Relaxed structures from a DFT study of a 6-layer stack of BN in Ab Bc Ca Ab Bc Ca stacking; sites lettered from the bottom, anions in capitals

They can include metastable forms, forms that only their symmetry keeps from distorting, and reference structures, such as a clean host or a free molecule. Many lattices were held, and may come from another functional.

A free-standing sheet (6 B and 6 N atoms), relaxed in r2SCAN+rVV10:
12
Lattice="2.1632 -1.2489 0 2.1632 1.2489 0 0 0 30" pbc="T T F"
N 0 0 6.828
B 1.442 0 6.83
N 1.442 0 10.106
B 2.884 0 10.106
B 0 0 13.37
N 2.884 0 13.369
N 0 0 16.63
B 1.442 0 16.631
N 1.442 0 19.894
B 2.884 0 19.894
B 0 0 23.17
N 2.884 0 23.172

A free-standing sheet (6 B and 6 N atoms), relaxed in rev-vdW-DF2:
12
Lattice="2.1726 -1.2544 0 2.1726 1.2544 0 0 0 30" pbc="T T F"
N 0 0 6.836
B 1.448 0 6.837
N 1.448 0 10.108
B 2.897 0 10.109
B 0 0 13.37
N 2.897 0 13.369
N 0 0 16.63
B 1.448 0 16.631
N 1.448 0 19.891
B 2.897 0 19.892
B 0 0 23.163
N 2.897 0 23.164

A free-standing sheet (6 B and 6 N atoms), relaxed in optB86b-vdW:
12
Lattice="2.1739 -1.2551 0 2.1739 1.2551 0 0 0 30" pbc="T T F"
N 0 0 6.867
B 1.449 0 6.868
N 1.449 0 10.125
B 2.899 0 10.126
B 0 0 13.376
N 2.899 0 13.375
N 0 0 16.624
B 1.449 0 16.625
N 1.449 0 19.874
B 2.899 0 19.875
B 0 0 23.132
N 2.899 0 23.133

A free-standing sheet (6 B and 6 N atoms), relaxed in LDA:
12
Lattice="2.156 -1.2447 0 2.156 1.2447 0 0 0 30" pbc="T T F"
N 0 0 6.921
B 1.437 0 6.924
N 1.437 0 10.15
B 2.875 0 10.151
B 0 0 13.384
N 2.875 0 13.383
N 0 0 16.616
B 1.437 0 16.617
N 1.437 0 19.849
B 2.875 0 19.85
B 0 0 23.077
N 2.875 0 23.079
